Relaxed point defects in Pb2SrIr3O11 (Pn-3)

Each is one defect in a periodic cell, named by the atoms that it adds and removes. Nearby atoms may have rearranged, and its site needn't be the most stable one. Unless it was free, the lattice is the bulk crystal's, which may come from another functional.

One O vacancy (Ir12O43Pb8Sr4, net moment 0.3 μB), relaxed in r2SCAN:
67
Lattice="9.5546 0 0 0 9.5546 0 0 0 9.5546" pbc="T T T"
Sr 4.789 4.767 0.002
O 3.827 7.145 0.448
O 0.932 7.176 0.453
O 7.176 0.453 0.932
Ir 7.214 2.395 0.862
O 7.173 4.327 0.956
O 7.173 7.178 1.148
Pb 3.963 1.188 1.209
Pb 1.209 3.963 1.188
O 3.359 3.353 1.373
O 2.377 8.451 2.341
O 8.451 2.341 2.377
O 5.909 2.362 2.354
O 5.218 5.737 2.374
Ir 7.161 5.657 2.384
O 9.11 5.746 2.404
O 2.354 5.909 2.362
Ir 0.862 7.214 2.395
Ir 3.897 7.182 2.376
O 5.215 8.633 2.401
Ir 7.17 8.693 2.385
O 9.125 8.679 2.368
O 3.353 1.373 3.359
O 1.373 3.359 3.353
Pb 3.629 3.629 3.629
O 7.179 7.177 3.624
O 7.145 0.448 3.827
O 7.177 4.315 3.8
Ir 7.182 2.376 3.897
Pb 1.188 1.209 3.963
O 0.956 7.173 4.327
O 3.8 7.177 4.315
Sr 4.767 0.002 4.789
Sr 0.002 4.789 4.767
O 5.737 2.374 5.218
O 8.633 2.401 5.215
O 2.374 5.218 5.737
Ir 2.384 7.161 5.657
O 2.404 9.11 5.746
O 2.362 2.354 5.909
Pb 5.929 5.929 5.929
Pb 8.384 8.399 5.928
O 8.17 6.162 6.153
O 6.153 8.17 6.162
O 0.448 3.827 7.145
O 0.453 0.932 7.176
Ir 2.395 0.862 7.214
O 4.327 0.956 7.173
O 7.178 1.148 7.173
Ir 5.657 2.384 7.161
Ir 8.693 2.385 7.17
O 7.177 3.624 7.179
O 4.315 3.8 7.177
Ir 2.376 3.897 7.182
O 1.148 7.173 7.178
O 3.624 7.179 7.177
O 6.162 6.153 8.17
O 8.185 8.185 8.185
Pb 8.399 5.928 8.384
Pb 5.928 8.384 8.399
O 2.341 2.377 8.451
O 2.401 5.215 8.633
Ir 2.385 7.17 8.693
O 2.368 9.125 8.679
O 5.746 2.404 9.11
O 8.679 2.368 9.125
Sr 9.531 9.531 9.531
